Relaxed surfaces of GeS2 (Ibam)

Miller indices refer to the conventional cell with roughly a = 6.3 Å, b = 9.4 Å, c = 5.9 Å. A slab's termination, or an adsorbate's site, needn't be the most stable one. Unless it was free, the lattice is the bulk crystal's, which may come from another functional.

A (110) slab (6 Ge and 12 S atoms), relaxed in r2SCAN:
18
Lattice="5.8855 0 0 2.9427 5.5224 0 0 0 27.6797" pbc="T T F"
S 2.943 3.684 6.892
S 5.885 1.865 8.313
Ge 4.411 3.521 8.556
Ge 7.36 3.521 8.556
S 5.885 5.18 8.767
S 2.943 3.371 10.228
S 5.885 2.176 12.178
S 2.943 0.323 13.535
Ge 1.472 1.97 13.84
Ge 4.414 1.97 13.84
S 2.943 3.618 14.144
S 5.885 1.765 15.502
S 2.943 0.57 17.451
S 2.943 4.283 18.913
Ge 1.475 0.42 19.124
Ge 4.411 0.42 19.124
S 5.885 2.076 19.367
S 2.943 0.257 20.788

A (130) slab (10 Ge and 20 S atoms), relaxed in r2SCAN:
30
Lattice="5.8855 0 0 2.9427 10.642 0 0 0 27.8636" pbc="T T F"
S 5.885 6.445 6.988
S 2.943 8.51 8.146
Ge 4.414 6.9 8.595
Ge 7.357 6.9 8.595
S 2.943 5.272 9.004
S 2.943 1.215 9.64
S 5.885 7.396 10.195
S 5.885 3.467 10.431
Ge 1.476 1.954 11.142
Ge 4.41 1.954 11.142
S 5.885 0.429 11.829
S 2.943 7.255 12.377
S 2.943 2.707 12.643
S 5.885 9.477 13.432
Ge 4.415 7.877 13.932
Ge 7.356 7.877 13.932
S 5.885 6.278 14.431
S 5.885 2.405 15.22
S 2.943 8.499 15.486
S 2.943 4.683 16.035
Ge 1.467 3.158 16.721
Ge 4.419 3.158 16.721
S 2.943 1.645 17.432
S 5.885 8.358 17.668
S 5.885 3.897 18.224
S 2.943 10.482 18.859
Ge 4.414 8.854 19.269
Ge 7.357 8.854 19.269
S 2.943 7.245 19.717
S 5.885 9.309 20.876
